Relaxed structures from a DFT study of an O vacancy in amorphous In-Ga oxide (In:Ga = 3:1)

They can include metastable forms and reference structures, such as a clean host or a free molecule. Learned potentials proposed many of the starting structures, and made any amorphous part.

A periodic cell (Ga18In54O107, charge +2), relaxed in HSE06:
179
Lattice="13.2629 0 0 0 13.2629 0 0 0 13.2629" pbc="T T T"
O 8.58 6.13 0.016
Ga 1.94 3.06 0.052
O 4.431 10.442 0.147
O 1.378 1.226 0.278
O 8.898 1.226 0.412
Ga 7.165 1.717 0.539
O 10.607 8.842 0.537
O 5.154 7.674 0.571
O 0.745 4.336 0.783
O 7.703 9.228 0.94
In 7.417 4.839 1.073
O 9.553 11.463 1.099
O 1.157 9.152 1.179
In 2.596 10.789 1.222
O 3.679 13.09 1.244
In 10.384 2.397 1.266
O 12.684 11.51 1.26
In 12.182 5.319 1.506
In 9.092 7.656 1.521
O 5.467 4.685 1.636
O 6.397 11.653 1.552
O 2.845 2.982 1.738
O 2.2 6.635 1.684
In 5.588 9.475 1.655
In 4.209 6.269 1.811
In 11.204 10.265 2.021
O 8.732 3.618 2.194
O 10.557 6.321 2.216
O 6.54 1.598 2.298
O 11.744 3.468 2.267
In 2.129 1.005 2.374
In 8.134 10.846 2.556
In 5.286 13.093 2.628
In 1.613 4.646 2.697
O 1.714 12.081 2.661
In 4.762 3.114 2.785
O 7.876 6.375 2.804
In 0.664 7.965 2.836
O 3.818 10.092 2.934
Ga 13.094 12.298 3.031
O 9.565 9.305 3.077
O 0.153 0.853 3.221
O 10.152 1.472 3.293
O 0.006 6.039 3.281
O 4.793 7.513 3.347
O 6.692 9.464 3.548
O 11.348 11.849 3.478
O 3.982 1.288 3.614
O 3.546 4.866 3.571
In 9.611 5.16 3.588
O 12.372 9.159 3.609
In 8.067 2.225 3.809
O 8.422 12.241 4.029
Ga 10.056 13.032 4.029
In 12.26 2.456 4.078
O 0.899 3.443 4.199
In 6.718 7.328 4.161
Ga 3.614 8.485 4.327
O 1.845 9.025 4.27
In 2.526 11.169 4.297
O 5.611 12.139 4.452
O 6.009 3.012 4.576
In 10.605 8.939 4.809
O 11.15 4.219 4.863
O 0.46 11.444 4.929
O 8.496 3.99 4.954
Ga 5.967 10.402 4.982
O 10.196 6.868 5.136
Ga 4.023 5.318 5.266
O 5.828 5.679 5.351
Ga 0.283 9.517 5.446
In 12.266 5.87 5.478
O 8.327 1.177 5.622
O 4.59 9.35 5.627
O 10.809 0.02 5.695
In 4.634 1.885 5.69
O 13.255 7.624 5.719
O 3.388 7.003 5.832
In 7.06 12.866 5.942
Ga 6.936 4.313 5.955
O 2.636 1.419 6.085
In 1.432 3.108 6.145
O 7.104 7.862 6.107
O 3.12 11.735 6.095
O 12.686 2.289 6.24
O 11.917 10.089 6.242
O 3.619 3.875 6.364
O 7.026 10.825 6.426
In 12.357 12.151 6.472
In 9.97 3.962 6.639
O 9.487 9.244 6.59
In 8.911 7.082 6.829
O 5.421 0.467 6.934
O 0.964 5.205 6.854
In 1.586 7.266 7.02
In 5.235 7.697 6.996
O 1.502 9.392 7.014
Ga 2.408 13.177 6.972
Ga 9.678 0.596 7.069
O 6.298 3.225 7.313
O 8.244 5.121 7.253
O 11.276 5.406 7.388
Ga 8.434 10.479 7.591
In 3.184 10.398 7.702
O 0.66 13.061 7.658
O 9.571 2.318 7.84
O 8.445 12.62 7.774
In 11.212 9.328 8.076
In 12.591 1.613 8.181
O 5.133 6.06 8.243
O 11.281 13.184 8.155
In 4.57 3.965 8.313
O 1.165 2.771 8.382
O 4.706 9.212 8.354
O 3.168 12.514 8.534
Ga 0.994 4.615 8.607
O 9.951 7.518 8.595
O 12.561 7.828 8.64
In 7.705 2.948 8.876
O 7.549 9.139 8.856
O 9.788 10.623 8.942
In 5.021 0.182 8.983
Ga 11.556 6.295 9.006
O 2.069 7.409 9.065
O 12.684 10.655 9.068
O 4.19 2.111 9.332
O 6.229 11.711 9.306
O 2.74 4.665 9.42
Ga 5.989 9.91 9.474
In 1.163 12.25 9.597
O 12.913 5.104 9.659
In 0.694 8.958 9.671
O 2.198 10.416 9.715
O 6.796 1.237 9.859
Ga 8.751 8.129 9.863
In 11.14 11.953 9.943
O 6.053 3.962 10.005
In 6.16 5.999 10.007
In 7.956 12.723 9.954
O 12.198 1.948 10.153
In 2.386 2.57 10.229
O 9.003 3.57 10.402
Ga 2.792 6.33 10.375
O 7.992 6.556 10.451
O 9.73 0.24 10.744
O 1.815 0.634 10.752
O 11.025 6.337 10.836
In 10.438 2.29 11.122
O 4.512 6.496 11.117
O 5.415 9.438 11.146
O 12.921 12.493 11.059
O 9.587 8.751 11.308
O 4.37 12.399 11.321
In 5.605 2.465 11.428
In 3.408 10.51 11.44
In 9.374 5.263 11.583
O 0.929 3.177 11.674
O 1.577 6.044 11.692
O 13.196 9.029 11.684
In 12.959 4.923 11.766
In 13.244 1.184 11.881
O 2.878 8.518 11.914
O 7.835 11.671 11.872
O 10.877 11.18 11.983
O 3.541 2.475 12.134
Ga 4.652 8.049 12.133
In 11.403 7.989 12.082
O 10.99 4.005 12.428
In 3.069 0.293 12.527
In 13.041 10.992 12.566
O 1.887 11.495 12.618
O 5.999 0.795 12.738
In 9.016 10.101 12.732
In 5.937 11.951 12.731
O 11.373 1.233 12.89
O 6.952 3.318 12.905
In 9.951 12.887 12.856
In 1.366 7.581 13.062
O 12.632 6.611 13.168

A periodic cell (Ga18In54O107, charge +2), relaxed in r2SCAN:
179
Lattice="13.2629 0 0 0 13.2629 0 0 0 13.2629" pbc="T T T"
Ga 2.141 3.327 0.002
O 8.701 6.049 0.037
O 1.61 1.305 0.167
O 4.323 9.991 0.17
O 9.17 1.157 0.385
O 10.664 8.814 0.436
Ga 7.416 1.583 0.471
O 5.242 7.477 0.471
O 0.719 4.308 0.816
O 12.37 11.707 0.792
O 4.055 12.679 0.769
O 7.733 9.119 0.961
In 7.388 4.852 1.075
O 1.006 9.296 1.098
O 9.533 11.374 1.087
In 10.509 2.535 1.174
In 2.571 10.781 1.171
In 12.164 5.393 1.505
In 4.112 6.056 1.511
In 9.165 7.648 1.485
O 2.158 6.785 1.566
O 6.418 11.38 1.554
In 5.598 9.209 1.726
O 5.529 4.593 1.842
O 2.837 2.906 1.858
In 11.32 10.28 1.946
O 8.799 3.642 2.139
In 1.971 0.989 2.232
O 6.646 1.529 2.195
O 11.791 3.553 2.317
O 10.671 6.513 2.446
In 5.522 13.015 2.401
In 8.197 10.687 2.578
In 1.543 4.605 2.719
O 7.83 6.367 2.686
O 1.666 12.111 2.687
In 0.783 7.999 2.776
In 4.679 3.03 2.904
O 3.744 10.173 2.942
O 9.745 9.264 3.07
O 0.054 6.089 3.216
O 4.729 7.587 3.169
O 11.427 11.998 3.244
O 3.844 0.691 3.316
O 10.248 1.495 3.281
O 0.193 0.974 3.391
O 12.537 9.298 3.518
Ga 13.196 12.41 3.513
O 3.45 4.864 3.558
In 9.5 5.239 3.585
O 6.765 9.365 3.609
In 8.165 2.226 3.67
O 8.383 12.34 3.854
Ga 10.084 13.019 3.969
In 12.109 2.463 4.14
In 6.637 7.214 4.11
In 3.399 11.944 4.11
Ga 3.599 8.67 4.199
O 0.631 3.745 4.386
O 1.78 8.692 4.44
O 5.593 11.959 4.37
O 5.799 2.748 4.625
In 10.898 8.377 4.599
O 11.008 4.282 4.807
O 8.373 3.987 4.879
O 9.516 6.903 5.098
Ga 6.124 10.23 5.117
Ga 3.982 5.341 5.238
O 5.824 5.554 5.202
O 0.177 11.602 5.168
Ga 0.142 9.713 5.312
In 12.62 5.466 5.363
O 8.305 1.296 5.502
O 12.762 7.539 5.609
O 4.504 9.483 5.63
In 7.083 12.931 5.722
O 10.716 13.243 5.688
O 3.455 7.033 5.783
O 2.618 1.414 5.903
Ga 6.842 4.174 5.878
O 2.723 11.762 5.962
O 6.859 7.997 6.07
O 11.525 9.884 6.094
In 4.64 1.957 6.229
In 1.432 3.126 6.216
O 12.556 2.464 6.284
O 7.319 10.867 6.34
O 3.584 3.959 6.417
In 9.917 4.112 6.597
In 1.467 7.387 6.553
O 1.027 5.261 6.704
In 12.131 12.14 6.754
O 5.364 0.139 6.862
In 8.487 7.003 6.893
O 1.19 9.433 6.901
Ga 2.255 13.243 6.929
Ga 9.632 0.802 7.004
In 5.027 7.784 7.071
O 6.216 3.123 7.272
O 8.074 5.005 7.297
O 11.265 5.501 7.314
In 2.954 10.389 7.513
O 0.552 0.058 7.681
O 8.255 13.064 7.678
O 9.51 2.498 7.791
Ga 8.089 11.28 7.978
O 5.246 6.061 8.14
In 11.253 9.333 8.095
O 11.097 0.235 8.217
In 12.543 1.865 8.25
O 1.179 3.044 8.345
O 9.761 7.779 8.307
In 4.578 4.09 8.371
O 4.527 9.359 8.361
O 3.039 12.4 8.449
O 4.002 1.989 8.62
Ga 1.315 5.076 8.623
O 1.932 6.922 8.556
O 12.387 11.069 8.614
O 9.614 10.653 8.745
In 7.696 3.029 8.843
In 4.969 0.045 8.935
Ga 11.659 6.22 8.947
O 12.438 7.918 9.042
O 7.01 8.327 9.173
O 6.602 11.492 9.166
In 0.945 12.158 9.446
O 13.005 5.065 9.546
Ga 5.944 9.786 9.503
O 1.883 10.216 9.563
O 2.927 4.575 9.697
O 6.598 1.262 9.815
Ga 8.705 7.918 9.829
In 10.885 12.075 9.877
In 2.436 2.456 9.989
O 6.042 4.043 9.983
In 6.19 6.22 9.957
In 1.11 8.19 9.966
O 12.2 2.117 10.25
O 8.176 6.201 10.269
O 8.884 3.321 10.548
O 1.774 0.562 10.595
O 10.98 6.17 10.725
In 7.616 12.978 10.789
O 9.618 0.188 10.942
O 4.442 12.323 11.035
O 12.798 12.507 10.97
O 4.58 6.653 11.136
O 5.195 9.586 11.133
In 3.239 10.518 11.137
O 9.513 8.662 11.221
In 10.402 2.127 11.251
Ga 3.091 5.56 11.31
In 5.786 2.515 11.45
O 1.389 6.316 11.366
O 1.111 3.241 11.622
In 12.909 4.829 11.647
In 9.361 5.088 11.591
O 13.177 8.914 11.64
O 3.78 2.191 11.741
In 0.12 1.229 11.821
O 2.702 8.553 11.77
O 10.756 11.09 11.797
In 11.341 7.907 11.923
O 7.48 11.229 11.854
Ga 4.516 8.213 12.221
In 3.118 0.239 12.305
In 13.057 10.881 12.34
O 6.466 0.551 12.519
O 10.962 3.907 12.526
O 1.912 11.502 12.49
In 9.008 10.074 12.682
In 5.668 11.634 12.814
O 11.626 1.267 12.945
O 7.057 3.231 12.957
O 3.355 4.771 12.956
In 1.238 7.621 13.05
O 12.556 6.516 13.061
In 10.588 12.736 13.194

A periodic cell (Ga18In54O107, charge +2), relaxed in HSE06:
179
Lattice="13.2629 0 0 0 13.2629 0 0 0 13.2629" pbc="T T T"
Ga 2.118 3.328 0.032
O 8.672 6.025 0.029
O 1.623 1.319 0.175
O 4.315 10.04 0.152
O 9.192 1.159 0.377
O 10.646 8.805 0.43
Ga 7.434 1.573 0.48
O 5.2 7.52 0.464
O 12.354 11.664 0.77
O 4.075 12.724 0.758
O 0.716 4.295 0.861
O 7.736 9.116 0.954
In 7.396 4.83 1.092
O 1.029 9.266 1.111
O 9.532 11.365 1.075
In 10.521 2.526 1.169
In 2.555 10.776 1.171
In 12.169 5.386 1.515
In 4.103 6.08 1.488
In 9.152 7.634 1.472
O 2.149 6.766 1.566
O 6.412 11.391 1.56
In 5.595 9.241 1.696
O 5.52 4.629 1.834
O 2.837 2.901 1.896
In 11.311 10.271 1.944
O 8.81 3.632 2.139
In 1.983 0.978 2.237
O 6.694 1.497 2.207
O 11.782 3.545 2.318
O 10.638 6.465 2.393
In 5.521 13.029 2.408
In 8.2 10.677 2.561
In 1.538 4.616 2.745
O 7.834 6.363 2.704
O 1.659 12.104 2.68
In 0.785 7.991 2.785
In 4.656 3.107 2.927
O 3.751 10.197 2.923
O 9.752 9.258 3.062
O 0.042 6.094 3.207
O 4.711 7.599 3.15
O 11.448 12 3.224
O 3.825 0.641 3.318
O 10.269 1.482 3.291
O 0.214 0.974 3.404
O 12.535 9.286 3.517
Ga 13.208 12.41 3.528
O 3.434 4.883 3.58
In 9.508 5.241 3.595
O 6.757 9.362 3.582
In 8.2 2.219 3.661
O 8.414 12.29 3.857
Ga 10.096 13 3.969
In 12.127 2.471 4.14
In 6.596 7.214 4.078
In 3.402 11.938 4.108
Ga 3.603 8.7 4.173
O 0.626 3.77 4.412
O 1.793 8.72 4.411
O 5.601 11.966 4.37
O 5.753 2.76 4.62
In 10.911 8.414 4.603
O 11.014 4.284 4.832
O 8.367 3.979 4.862
O 9.601 6.906 5.102
Ga 6.134 10.236 5.09
O 5.81 5.559 5.189
O 0.171 11.584 5.176
Ga 3.971 5.346 5.262
Ga 0.168 9.692 5.319
In 12.617 5.474 5.388
O 8.306 1.262 5.461
O 12.824 7.532 5.603
O 4.529 9.468 5.596
In 7.079 12.922 5.719
O 10.716 13.21 5.692
O 3.446 7.029 5.815
O 2.626 1.433 5.939
Ga 6.855 4.21 5.882
O 6.869 7.976 6.035
O 2.74 11.763 5.961
O 11.546 9.852 6.11
In 4.646 1.977 6.237
In 1.427 3.129 6.235
O 12.581 2.435 6.284
O 7.308 10.863 6.339
O 3.581 3.967 6.439
In 9.907 4.136 6.609
In 1.478 7.373 6.592
O 1.016 5.251 6.736
In 12.138 12.137 6.757
O 5.38 0.174 6.871
In 8.518 7.041 6.851
O 1.235 9.42 6.895
Ga 2.265 13.241 6.927
Ga 9.633 0.797 6.984
In 5.048 7.781 7.05
O 8.083 5.062 7.24
O 6.229 3.152 7.271
O 11.264 5.499 7.342
In 2.96 10.398 7.521
O 0.566 0.04 7.687
O 9.464 2.502 7.748
O 8.253 13.065 7.65
Ga 8.086 11.289 7.969
O 5.23 6.07 8.148
In 11.24 9.347 8.111
O 11.102 0.248 8.202
In 12.563 1.844 8.247
O 9.731 7.816 8.298
O 4.545 9.366 8.311
O 1.175 3.037 8.365
In 4.582 4.094 8.379
O 3.051 12.402 8.444
O 4.011 2 8.633
Ga 1.302 5.066 8.649
O 1.893 6.919 8.591
O 12.379 11.08 8.606
O 9.624 10.685 8.726
In 4.966 0.059 8.931
In 7.683 2.971 8.853
Ga 11.663 6.227 8.967
O 12.423 7.933 9.052
O 6.999 8.324 9.191
O 6.612 11.484 9.168
In 0.953 12.16 9.448
Ga 5.933 9.785 9.49
O 12.994 5.069 9.576
O 1.887 10.228 9.586
O 2.922 4.568 9.703
O 6.598 1.245 9.824
Ga 8.694 7.912 9.835
In 6.187 6.212 9.949
In 10.883 12.098 9.865
In 2.445 2.454 9.997
O 6.049 4.028 9.979
In 1.096 8.203 9.984
O 12.199 2.083 10.24
O 8.157 6.207 10.293
O 8.896 3.318 10.529
O 1.77 0.569 10.604
O 10.951 6.188 10.726
In 7.616 12.964 10.801
O 9.599 0.211 10.889
O 4.43 12.324 11.044
O 12.808 12.496 10.959
O 4.585 6.62 11.148
O 5.151 9.567 11.097
In 10.408 2.123 11.236
O 9.517 8.676 11.211
In 3.231 10.525 11.174
Ga 3.083 5.543 11.319
O 1.391 6.311 11.387
In 5.797 2.51 11.456
O 1.1 3.241 11.642
In 9.353 5.08 11.584
O 3.802 2.176 11.712
In 12.909 4.826 11.659
O 13.159 8.911 11.652
In 0.123 1.231 11.818
O 2.687 8.551 11.777
O 10.729 11.127 11.782
In 11.329 7.899 11.934
O 7.457 11.229 11.87
Ga 4.501 8.201 12.186
In 3.122 0.252 12.306
In 13.049 10.883 12.317
O 6.491 0.555 12.514
O 10.962 3.892 12.498
O 1.898 11.503 12.508
In 9.002 10.078 12.671
In 5.66 11.674 12.828
O 11.632 1.25 12.933
O 7.044 3.216 12.975
O 3.338 4.754 12.964
O 12.552 6.496 13.059
In 1.232 7.611 13.058
In 10.601 12.726 13.205

A periodic cell (Ga18In54O107), relaxed in r2SCAN:
179
Lattice="13.2629 0 0 0 13.2629 0 0 0 13.2629" pbc="T T T"
Ga 2.115 3.383 0.001
O 8.625 6.019 0.009
O 4.35 10.024 0.116
O 9.068 1.237 0.162
O 1.503 1.379 0.18
O 5.181 7.455 0.399
Ga 7.294 1.535 0.497
O 10.626 8.755 0.472
O 4.059 12.681 0.776
O 0.657 4.155 0.999
O 7.73 9.035 0.996
O 12.348 11.661 0.976
In 7.39 4.791 1.099
In 11.959 5 1.133
In 2.584 10.784 1.129
O 9.471 11.362 1.093
O 1.027 9.227 1.155
In 10.396 2.257 1.403
In 4.016 6.06 1.468
In 9.172 7.525 1.534
O 2 6.66 1.64
In 5.625 9.17 1.61
O 6.357 11.367 1.622
O 2.942 2.937 1.714
O 5.51 4.7 1.883
In 11.189 10.178 1.967
O 6.556 1.361 2.19
O 8.67 3.519 2.212
O 10.684 6.227 2.206
In 1.728 1.305 2.343
O 1.551 12.282 2.254
O 11.562 3.479 2.495
In 5.265 12.948 2.542
In 8.124 10.664 2.619
O 7.901 6.293 2.777
In 0.6 7.86 2.777
In 4.645 3.084 2.86
In 1.413 4.665 2.855
Ga 13.017 12.312 2.884
O 13.023 0.89 2.994
O 3.533 10.324 3.036
O 4.623 7.619 3.078
O 9.641 9.165 3.085
O 9.878 1.288 3.221
O 3.532 0.654 3.374
O 11.307 11.786 3.368
O 12.458 9.223 3.546
O 3.385 4.851 3.578
In 9.647 5.039 3.561
O 6.637 9.33 3.564
O 0.044 6.046 3.69
In 7.922 2.157 3.82
In 6.555 7.177 4.047
O 1.011 3.032 4.089
Ga 3.517 8.732 4.107
In 2.72 12.052 4.089
Ga 10.041 12.915 4.062
In 12.171 2.363 4.247
O 8.461 12.012 4.155
O 1.699 8.574 4.416
O 5.578 12.076 4.431
O 5.79 2.581 4.48
O 0.59 11.714 4.64
In 10.753 8.742 4.81
O 11.072 4.109 4.949
O 8.366 3.952 4.967
Ga 5.908 10.332 4.959
O 5.776 5.468 5.099
O 10.048 6.712 5.066
Ga 0.319 9.912 5.144
Ga 3.937 5.337 5.245
O 10.953 0.26 5.58
O 8.286 1.132 5.629
In 12.187 5.826 5.565
O 4.463 9.367 5.57
O 3.472 6.99 5.875
In 7.091 12.729 5.922
O 2.73 1.471 6.049
O 7.024 7.691 6.023
O 11.92 10.424 5.967
Ga 6.956 4.467 6.066
O 12.551 7.859 6.085
O 2.972 11.847 6.075
In 4.754 2.007 6.204
In 1.453 3.158 6.171
O 12.694 2.399 6.327
O 6.968 10.657 6.402
O 3.579 3.991 6.465
In 1.451 7.435 6.458
O 0.87 5.283 6.561
O 9.643 9.128 6.589
In 9.884 3.935 6.657
In 12.375 12.37 6.657
In 8.871 7.074 6.833
O 1.293 9.541 6.8
O 5.489 0.281 7.009
Ga 9.677 0.638 6.986
In 5.172 7.789 7.018
Ga 2.447 0.034 7.067
O 6.224 3.255 7.259
O 8.187 5.083 7.37
O 11.108 5.453 7.4
Ga 8.551 10.469 7.404
O 8.734 12.341 7.394
In 3.044 10.386 7.554
O 0.684 0.131 7.7
In 11.74 9.362 7.777
O 9.43 2.324 7.853
O 11.195 0.233 8.195
O 5.435 6.133 8.224
In 12.576 1.919 8.336
O 4.69 9.392 8.296
O 1.153 3.124 8.36
In 4.574 4.192 8.399
Ga 1.191 5.127 8.523
O 1.801 6.955 8.472
O 12.588 11.169 8.578
O 3.086 12.399 8.59
O 9.703 7.297 8.732
O 4.04 2.056 8.777
O 7.587 9.278 8.755
In 7.683 3.024 8.902
O 10.006 10.319 8.923
In 4.98 0.123 9.045
Ga 11.41 6.333 9.013
O 12.333 7.993 9.203
O 6.408 11.859 9.343
O 12.87 5.166 9.44
Ga 6.042 10.069 9.405
In 1.012 12.169 9.512
O 2.87 4.646 9.637
Ga 9.156 8.8 9.62
O 1.952 10.171 9.579
In 10.994 12.036 9.846
O 6.717 1.352 9.854
In 2.412 2.534 10.032
O 6.018 4.022 10.005
In 1.088 8.194 9.99
In 6.437 6.144 10.07
O 12.083 2.207 10.327
O 8.933 3.582 10.542
O 1.692 0.647 10.624
In 7.655 12.932 10.732
O 9.678 0.179 10.913
O 10.91 6.096 10.864
O 4.612 6.603 11.016
O 5.28 9.519 10.996
O 12.788 12.508 11.035
Ga 3.058 5.63 11.229
In 3.301 10.494 11.179
O 4.334 12.352 11.18
In 8.897 5.62 11.256
O 1.346 6.376 11.28
In 10.287 2.282 11.439
O 9.344 8.421 11.367
In 5.718 2.491 11.452
In 12.793 4.828 11.485
O 1.071 3.333 11.625
O 13.173 8.942 11.713
O 3.707 2.244 11.824
O 2.746 8.518 11.79
O 10.76 11 11.834
In 0.03 1.304 11.867
O 7.512 11.223 11.913
In 11.361 7.882 11.968
Ga 4.585 8.143 12.069
In 3.012 0.272 12.401
In 13.041 10.906 12.438
O 6.445 0.527 12.45
O 1.867 11.47 12.467
O 11.193 3.888 12.681
In 8.952 9.983 12.741
O 3.233 4.91 12.926
In 5.679 11.741 12.86
O 11.555 1.182 13.042
O 6.891 3.19 13.027
O 12.612 6.493 13.048
In 1.239 7.591 13.059
In 10.421 12.709 13.069

A periodic cell (Ga18In54O107), relaxed in HSE06:
179
Lattice="13.2629 0 0 0 13.2629 0 0 0 13.2629" pbc="T T T"
Ga 2.093 3.381 0.043
O 9.071 1.251 0.126
O 4.325 10.06 0.124
O 1.502 1.356 0.169
O 5.155 7.494 0.382
Ga 7.298 1.518 0.493
O 10.615 8.753 0.465
O 12.262 11.641 0.826
O 4.024 12.716 0.793
O 0.674 4.168 1.048
O 7.733 9.032 0.981
In 7.407 4.777 1.089
In 11.951 4.945 1.126
O 1.014 9.196 1.146
In 2.544 10.761 1.129
O 9.453 11.363 1.066
In 10.346 2.208 1.437
In 4.021 6.099 1.447
In 9.175 7.523 1.516
O 2.011 6.674 1.647
In 5.631 9.189 1.581
O 6.341 11.366 1.619
O 2.955 2.859 1.735
O 5.518 4.742 1.845
In 11.209 10.209 1.93
O 6.567 1.329 2.18
O 8.667 3.526 2.223
O 10.645 6.156 2.159
In 1.813 1.16 2.272
O 1.479 12.187 2.304
O 11.593 3.382 2.463
In 8.129 10.656 2.589
In 5.259 12.945 2.551
In 4.645 3.17 2.842
O 7.908 6.309 2.778
In 0.603 7.891 2.788
In 1.423 4.724 2.878
O 9.672 9.18 3.042
O 3.513 10.294 3.022
O 4.635 7.614 3.063
Ga 13.06 12.339 3.14
O 13.188 0.908 3.178
O 9.75 1.203 3.161
O 11.328 11.836 3.314
O 3.497 0.517 3.406
O 6.648 9.317 3.533
O 12.459 9.258 3.542
O 3.403 4.876 3.569
In 9.616 5.064 3.576
O 0.022 6.088 3.662
In 7.894 2.15 3.813
In 6.545 7.179 4.03
Ga 3.529 8.712 4.101
In 2.73 11.952 4.122
Ga 10.011 12.897 4.07
O 1.01 3.221 4.21
O 8.497 11.905 4.182
In 12.287 2.477 4.263
O 5.746 2.556 4.435
O 1.716 8.557 4.425
O 5.616 12.052 4.416
In 10.738 8.797 4.785
O 0.61 11.662 4.763
O 11.083 4.163 4.926
Ga 5.943 10.31 4.942
O 8.371 3.935 4.965
O 5.797 5.452 5.076
O 10.079 6.761 5.055
Ga 3.962 5.336 5.247
Ga 0.297 9.821 5.216
In 12.204 5.883 5.548
O 4.5 9.341 5.536
O 10.937 0.215 5.582
O 8.276 1.085 5.582
O 3.494 6.979 5.891
In 7.076 12.714 5.921
O 7.014 7.679 6.003
O 12.623 7.914 6.032
O 11.904 10.421 5.99
O 2.737 1.508 6.095
Ga 6.987 4.498 6.078
O 3.011 11.848 6.104
In 4.76 2.034 6.195
In 1.462 3.191 6.242
O 12.678 2.433 6.362
O 6.958 10.656 6.409
O 3.604 4.007 6.479
In 1.495 7.426 6.507
In 9.917 3.97 6.648
O 0.873 5.32 6.609
O 9.623 9.158 6.554
In 12.355 12.362 6.685
In 8.879 7.119 6.802
O 1.349 9.516 6.828
O 5.502 0.321 6.997
Ga 9.662 0.638 6.964
In 5.182 7.796 7.017
Ga 2.441 0.04 7.057
O 6.248 3.279 7.256
O 8.233 5.14 7.324
O 11.147 5.477 7.382
Ga 8.544 10.485 7.399
O 8.711 12.355 7.398
In 3.044 10.411 7.598
O 0.677 0.126 7.692
O 9.401 2.345 7.789
In 11.701 9.383 7.796
O 11.18 0.247 8.187
O 5.441 6.14 8.232
In 12.575 1.909 8.345
O 4.697 9.406 8.27
O 1.145 3.135 8.398
In 4.588 4.194 8.409
O 1.832 6.958 8.518
Ga 1.192 5.145 8.56
O 12.575 11.184 8.576
O 3.08 12.428 8.595
O 9.742 7.358 8.68
O 4.049 2.072 8.796
O 7.583 9.307 8.768
In 7.69 2.983 8.909
O 9.999 10.33 8.899
In 4.986 0.144 9.017
Ga 11.419 6.359 9
O 12.374 7.997 9.139
Ga 6.027 10.082 9.408
O 6.374 11.874 9.361
O 12.869 5.188 9.463
In 1.003 12.182 9.506
Ga 9.152 8.813 9.615
O 1.945 10.193 9.609
O 2.881 4.635 9.652
In 10.967 12.059 9.833
O 6.715 1.343 9.864
In 2.419 2.533 10.048
O 6.036 4.005 9.998
In 1.088 8.198 10.001
In 6.442 6.123 10.068
O 12.078 2.183 10.323
O 8.944 3.562 10.534
O 1.676 0.654 10.627
O 10.885 6.126 10.84
In 7.642 12.92 10.752
O 9.65 0.195 10.879
O 4.62 6.559 11.033
O 5.237 9.497 10.97
O 12.777 12.502 11.008
Ga 3.054 5.603 11.25
In 8.898 5.594 11.245
In 3.285 10.489 11.219
O 4.312 12.332 11.204
O 1.355 6.366 11.298
O 9.343 8.442 11.356
In 10.288 2.263 11.45
In 5.725 2.485 11.451
In 12.796 4.829 11.485
O 1.07 3.328 11.654
O 13.143 8.912 11.696
O 3.726 2.221 11.803
O 2.732 8.506 11.799
O 10.693 11.015 11.763
In 0.021 1.302 11.862
O 7.46 11.211 11.914
In 11.337 7.856 11.994
Ga 4.569 8.122 12.033
In 3.014 0.271 12.379
O 6.441 0.522 12.449
In 13.027 10.883 12.367
O 1.842 11.454 12.48
O 11.219 3.898 12.643
In 8.932 9.997 12.72
In 5.65 11.764 12.876
O 11.549 1.185 13.03
O 6.873 3.175 13.04
O 3.225 4.89 12.95
O 12.603 6.464 13.049
In 1.219 7.567 13.065
In 10.483 12.675 13.07
O 8.598 6.017 13.249
